Relaxed point defects in GaSe (P-6m2)

Each is one defect in a periodic cell, named by the atoms that it adds and removes. Nearby atoms may have rearranged, and its site needn't be the most stable one. Unless it was free, the lattice is the bulk crystal's, which may come from another functional.

Se in place of one Ga atom (Ga27Se29, charge +1), loosely relaxed in r2SCAN+rVV10:
56
Lattice="7.5108 6.5045 0 -1.8777 9.7568 0 0 0 16.0603" pbc="T T T"
Se 6.578 7.003 0.644
Ga 1.936 3.276 1.194
Ga 3.751 12.934 1.19
Ga 3.512 6.516 1.31
Ga -0.052 6.606 1.33
Ga 1.791 9.757 1.335
Ga 5.524 9.888 1.29
Se -0.027 2.072 2.237
Se 5.621 5.478 2.246
Se -0.071 8.742 2.367
Se 3.727 8.678 2.444
Se 1.885 11.986 2.441
Se 1.743 5.351 2.5
Se 5.59 11.992 2.496
Se 0.019 4.321 5.646
Se 3.796 4.346 5.637
Se 1.903 7.583 5.641
Se 5.661 7.584 5.643
Se 0.017 10.847 5.631
Se 5.651 14.094 5.633
Se 3.769 10.836 5.658
Ga 0.014 2.159 6.813
Ga 1.897 5.419 6.795
Ga 5.659 5.422 6.813
Ga 0.014 8.673 6.784
Ga 3.771 8.661 6.809
Ga 1.88 11.93 6.8
Ga 5.641 11.93 6.802
Ga 0.011 2.169 9.243
Ga 1.894 5.41 9.235
Ga 5.652 5.42 9.244
Ga 0.014 8.671 9.222
Ga 3.771 8.667 9.24
Ga 1.884 11.928 9.238
Ga 5.645 11.928 9.239
Se 0.02 4.336 10.399
Se 3.783 4.336 10.402
Se 1.896 7.582 10.388
Se 5.659 7.586 10.409
Se 0.019 10.834 10.397
Se 3.774 10.839 10.391
Se 5.662 14.097 10.402
Se 1.884 11.889 13.648
Se 5.654 11.925 13.649
Se -0.003 2.238 13.731
Se 1.859 5.426 13.676
Se 5.538 5.39 13.722
Se 0.103 8.598 13.729
Se 3.756 8.674 13.743
Ga -1.832 9.711 14.418
Ga 1.953 3.277 14.831
Ga 3.76 12.934 14.818
Ga 3.647 6.538 14.932
Ga 5.567 9.816 14.912
Ga -0.021 6.416 14.952
Ga 1.912 9.8 14.96
